Relaxed surfaces of BeGeP2 (I-42d)

Miller indices refer to the conventional cell with roughly a = 5.2 Å, c = 10.2 Å. A slab's termination, or an adsorbate's site, needn't be the most stable one. Unless it was free, the lattice is the bulk crystal's, which may come from another functional.

A (100) slab (8 Be, 8 Ge and 16 P atoms), relaxed in r2SCAN:
32
Lattice="5.1846 0 0 0 10.3993 0 0 0 24.5337" pbc="T T F"
P 2.007 1.623 7.026
P 3.501 3.318 7.096
Ge 0.114 2.449 8.386
Ge 3.019 10.236 8.41
Be 2.871 4.76 8.554
Be 4.635 8.445 8.748
P 3.821 6.545 9.421
P 1.202 9.253 9.619
P 1.358 3.921 9.691
P 4.003 1.279 9.941
Ge 5.142 5.261 10.937
Ge 2.486 7.827 10.933
Be 2.654 2.619 10.961
Be 0.07 0.02 11.058
P 1.368 1.335 12.159
P 3.766 3.909 12.276
P 4.011 9.108 12.257
P 1.224 6.535 12.375
Be 2.522 5.22 13.476
Ge 2.635 0.061 13.596
Ge 0.106 2.627 13.601
Be 5.123 7.818 13.573
P 3.774 6.479 14.593
P 1.234 9.121 14.843
P 1.39 4.054 14.915
P 3.956 1.345 15.113
Be 3.142 3.246 15.786
Be 4.906 9.959 15.98
Ge 4.758 5.036 16.123
Ge 2.478 7.649 16.148
P 4.276 8.518 17.438
P 0.585 6.823 17.508

A (100) slab with CO added as an adsorbate (16 Be, 1 C, 16 Ge, 1 O and 32 P atoms), relaxed in r2SCAN with the first 34 atoms held:
66
Lattice="10.3691 0 0 0 10.3993 0 0 0 24.5337" pbc="T T F"
P 2.007 1.623 5.776
P 7.192 1.623 5.776
P 3.501 3.318 5.846
P 8.685 3.318 5.846
Ge 0.114 2.449 7.136
Ge 5.299 2.449 7.136
Ge 3.019 10.236 7.16
Ge 8.203 10.236 7.16
Be 2.871 4.76 7.304
Be 8.056 4.76 7.304
Be 4.635 8.445 7.498
Be 9.82 8.445 7.498
P 3.821 6.545 8.171
P 9.005 6.545 8.171
P 1.358 3.921 8.441
P 6.543 3.921 8.441
P 1.202 9.253 8.369
P 6.387 9.253 8.369
P 4.003 1.279 8.691
P 9.187 1.279 8.691
Be 2.654 2.619 9.711
Be 7.838 2.619 9.711
Ge 5.142 5.261 9.687
Ge 10.327 5.261 9.687
Ge 2.486 7.827 9.683
Ge 7.671 7.827 9.683
Be 0.07 0.02 9.808
Be 5.255 0.02 9.808
P 1.368 1.335 10.909
P 6.553 1.335 10.909
P 3.766 3.909 11.026
P 8.95 3.909 11.026
P 4.011 9.108 11.007
P 9.196 9.108 11.007
P 1.223 6.537 11.124
P 6.408 6.534 11.124
Be 2.523 5.223 12.215
Be 7.701 5.218 12.225
Ge 2.634 0.061 12.345
Ge 7.821 0.063 12.344
Be 5.128 7.82 12.323
Be 10.306 7.817 12.322
Ge 0.111 2.63 12.353
Ge 5.279 2.621 12.352
P 3.765 6.479 13.334
P 8.957 6.475 13.341
P 1.412 4.062 13.649
P 1.232 9.12 13.588
P 6.423 9.121 13.591
P 6.569 4.041 13.666
P 3.958 1.34 13.857
P 9.143 1.345 13.863
Be 8.33 3.244 14.537
Be 3.023 3.126 14.743
Be 4.902 9.959 14.717
Be 10.09 9.956 14.729
Ge 9.956 5.025 14.854
Ge 4.774 5.059 14.864
Ge 2.478 7.652 14.892
Ge 7.669 7.65 14.897
P 0.591 6.814 16.246
P 4.276 8.523 16.183
P 9.468 8.512 16.189
P 5.78 6.836 16.254
C 2.808 3.022 16.442
O 2.707 3.025 17.57

A (100) slab with CO added as an adsorbate (16 Be, 1 C, 16 Ge, 1 O and 32 P atoms), relaxed in r2SCAN with the first 34 atoms held:
66
Lattice="10.3691 0 0 0 10.3993 0 0 0 24.5337" pbc="T T F"
P 2.007 1.623 5.776
P 7.192 1.623 5.776
P 3.501 3.318 5.846
P 8.685 3.318 5.846
Ge 0.114 2.449 7.136
Ge 5.299 2.449 7.136
Ge 3.019 10.236 7.16
Ge 8.203 10.236 7.16
Be 2.871 4.76 7.304
Be 8.056 4.76 7.304
Be 4.635 8.445 7.498
Be 9.82 8.445 7.498
P 3.821 6.545 8.171
P 9.005 6.545 8.171
P 1.358 3.921 8.441
P 6.543 3.921 8.441
P 1.202 9.253 8.369
P 6.387 9.253 8.369
P 4.003 1.279 8.691
P 9.187 1.279 8.691
Be 2.654 2.619 9.711
Be 7.838 2.619 9.711
Ge 5.142 5.261 9.687
Ge 10.327 5.261 9.687
Ge 2.486 7.827 9.683
Ge 7.671 7.827 9.683
Be 0.07 0.02 9.808
Be 5.255 0.02 9.808
P 1.368 1.335 10.909
P 6.553 1.335 10.909
P 3.766 3.909 11.026
P 8.95 3.909 11.026
P 4.011 9.108 11.007
P 9.196 9.108 11.007
P 1.225 6.536 11.124
P 6.41 6.535 11.123
Be 2.522 5.22 12.225
Be 7.707 5.221 12.225
Ge 7.826 0.063 12.346
Ge 0.103 2.628 12.349
Ge 5.288 2.626 12.348
Be 5.129 7.821 12.32
Be 10.306 7.821 12.324
Ge 2.624 0.05 12.353
P 3.777 6.483 13.336
P 8.959 6.479 13.345
P 1.199 9.119 13.599
P 6.423 9.125 13.59
P 1.389 4.052 13.667
P 6.569 4.056 13.661
P 9.13 1.352 13.85
P 3.952 1.346 13.862
Be 8.323 3.249 14.519
Be 3.149 3.253 14.532
Be 4.909 9.963 14.724
Ge 4.76 5.045 14.871
Ge 9.943 5.035 14.875
Ge 2.476 7.651 14.883
Ge 7.676 7.66 14.896
Be 10.272 10.142 14.928
C 0.838 0.584 16.135
P 4.273 8.522 16.18
P 9.457 8.488 16.241
P 0.594 6.812 16.261
P 5.774 6.833 16.253
O 1.425 1.062 16.973

A (100) slab with CO added as an adsorbate (16 Be, 1 C, 16 Ge, 1 O and 32 P atoms), relaxed in r2SCAN with the first 34 atoms held:
66
Lattice="10.3691 0 0 0 10.3993 0 0 0 24.5337" pbc="T T F"
P 2.007 1.623 5.776
P 7.192 1.623 5.776
P 3.501 3.318 5.846
P 8.685 3.318 5.846
Ge 0.114 2.449 7.136
Ge 5.299 2.449 7.136
Ge 3.019 10.236 7.16
Ge 8.203 10.236 7.16
Be 2.871 4.76 7.304
Be 8.056 4.76 7.304
Be 4.635 8.445 7.498
Be 9.82 8.445 7.498
P 3.821 6.545 8.171
P 9.005 6.545 8.171
P 1.358 3.921 8.441
P 6.543 3.921 8.441
P 1.202 9.253 8.369
P 6.387 9.253 8.369
P 4.003 1.279 8.691
P 9.187 1.279 8.691
Be 2.654 2.619 9.711
Be 7.838 2.619 9.711
Ge 5.142 5.261 9.687
Ge 10.327 5.261 9.687
Ge 2.486 7.827 9.683
Ge 7.671 7.827 9.683
Be 0.07 0.02 9.808
Be 5.255 0.02 9.808
P 1.368 1.335 10.909
P 6.553 1.335 10.909
P 3.766 3.909 11.026
P 8.95 3.909 11.026
P 4.011 9.108 11.007
P 9.196 9.108 11.007
P 1.224 6.536 11.123
P 6.408 6.534 11.124
Be 2.523 5.221 12.218
Be 7.701 5.217 12.225
Ge 2.637 0.064 12.346
Ge 7.819 0.061 12.344
Be 5.124 7.817 12.323
Be 10.307 7.817 12.321
Ge 0.112 2.631 12.353
Ge 5.282 2.624 12.353
P 3.774 6.473 13.339
P 8.958 6.475 13.339
P 1.235 9.12 13.588
P 6.422 9.119 13.591
P 6.566 4.049 13.666
P 1.419 4.053 13.654
P 3.956 1.349 13.861
P 9.142 1.344 13.862
Be 8.325 3.245 14.529
Be 3.058 3.167 14.75
Be 10.084 9.948 14.72
Be 4.9 9.959 14.714
Ge 4.747 5.028 14.872
Ge 9.959 5.025 14.851
Ge 2.482 7.648 14.887
Ge 7.663 7.643 14.897
P 0.594 6.813 16.242
P 5.771 6.824 16.249
P 4.275 8.521 16.181
P 9.466 8.509 16.186
O 2.545 2.773 16.426
C 2.18 2.585 17.486

A (100) slab (16 Be, 16 Ge and 32 P atoms), relaxed in HSE06+D4 with the first 34 atoms held:
64
Lattice="10.3691 0 0 0 10.3993 0 0 0 24.5337" pbc="T T F"
P 2.007 1.623 5.776
P 7.192 1.623 5.776
P 3.501 3.318 5.846
P 8.685 3.318 5.846
Ge 0.114 2.449 7.136
Ge 5.299 2.449 7.136
Ge 3.019 10.236 7.16
Ge 8.203 10.236 7.16
Be 2.871 4.76 7.304
Be 8.056 4.76 7.304
Be 4.635 8.445 7.498
Be 9.82 8.445 7.498
P 3.821 6.545 8.171
P 9.005 6.545 8.171
P 1.358 3.921 8.441
P 6.543 3.921 8.441
P 1.202 9.253 8.369
P 6.387 9.253 8.369
P 4.003 1.279 8.691
P 9.187 1.279 8.691
Be 2.654 2.619 9.711
Be 7.838 2.619 9.711
Ge 5.142 5.261 9.687
Ge 10.327 5.261 9.687
Ge 2.486 7.827 9.683
Ge 7.671 7.827 9.683
Be 0.07 0.02 9.808
Be 5.255 0.02 9.808
P 1.368 1.335 10.909
P 6.553 1.335 10.909
P 3.766 3.909 11.026
P 8.95 3.909 11.026
P 4.011 9.108 11.007
P 9.196 9.108 11.007
P 1.219 6.538 11.112
P 6.404 6.538 11.112
Be 2.512 5.219 12.183
Be 7.696 5.219 12.183
Ge 2.641 0.066 12.323
Ge 7.825 0.066 12.323
Ge 0.104 2.625 12.326
Ge 5.288 2.625 12.326
Be 5.126 7.821 12.293
Be 10.311 7.821 12.293
P 3.764 6.483 13.267
P 8.949 6.483 13.267
P 1.227 9.124 13.538
P 6.412 9.124 13.538
P 1.395 4.056 13.611
P 6.58 4.056 13.611
P 3.955 1.351 13.826
P 9.139 1.351 13.826
Be 3.148 3.26 14.486
Be 8.332 3.26 14.486
Be 4.898 9.956 14.666
Be 10.082 9.956 14.666
Ge 4.758 5.043 14.783
Ge 9.943 5.043 14.783
Ge 2.465 7.64 14.815
Ge 7.649 7.64 14.815
P 0.576 6.813 16.149
P 5.76 6.813 16.149
P 4.262 8.503 16.091
P 9.447 8.503 16.091

A (100) slab with CO added as an adsorbate (16 Be, 1 C, 16 Ge, 1 O and 32 P atoms), relaxed in HSE06+D4 with the first 34 atoms held:
66
Lattice="10.3691 0 0 0 10.3993 0 0 0 24.5337" pbc="T T F"
P 2.007 1.623 5.776
P 7.192 1.623 5.776
P 3.501 3.318 5.846
P 8.685 3.318 5.846
Ge 0.114 2.449 7.136
Ge 5.299 2.449 7.136
Ge 3.019 10.236 7.16
Ge 8.203 10.236 7.16
Be 2.871 4.76 7.304
Be 8.056 4.76 7.304
Be 4.635 8.445 7.498
Be 9.82 8.445 7.498
P 3.821 6.545 8.171
P 9.005 6.545 8.171
P 1.358 3.921 8.441
P 6.543 3.921 8.441
P 1.202 9.253 8.369
P 6.387 9.253 8.369
P 4.003 1.279 8.691
P 9.187 1.279 8.691
Be 2.654 2.619 9.711
Be 7.838 2.619 9.711
Ge 5.142 5.261 9.687
Ge 10.327 5.261 9.687
Ge 2.486 7.827 9.683
Ge 7.671 7.827 9.683
Be 0.07 0.02 9.808
Be 5.255 0.02 9.808
P 1.368 1.335 10.909
P 6.553 1.335 10.909
P 3.766 3.909 11.026
P 8.95 3.909 11.026
P 4.011 9.108 11.007
P 9.196 9.108 11.007
P 1.219 6.54 11.111
P 6.404 6.537 11.112
Be 2.518 5.226 12.174
Be 7.696 5.219 12.186
Ge 2.639 0.061 12.321
Ge 7.825 0.064 12.322
Ge 0.109 2.633 12.328
Ge 5.279 2.623 12.328
Be 5.128 7.819 12.296
Be 10.308 7.818 12.294
P 3.761 6.481 13.272
P 8.95 6.479 13.275
P 1.228 9.119 13.537
P 6.418 9.121 13.541
P 6.576 4.046 13.616
P 1.418 4.067 13.594
P 3.958 1.341 13.816
P 9.145 1.347 13.824
Be 8.341 3.255 14.479
Be 3.021 3.126 14.669
Be 10.082 9.949 14.664
Be 4.89 9.95 14.653
Ge 9.96 5.035 14.774
Ge 4.775 5.062 14.791
Ge 2.468 7.643 14.818
Ge 7.658 7.643 14.824
P 0.585 6.809 16.148
P 4.262 8.513 16.097
P 9.458 8.5 16.101
P 5.775 6.834 16.161
C 2.785 3.065 16.37
O 2.662 3.099 17.487
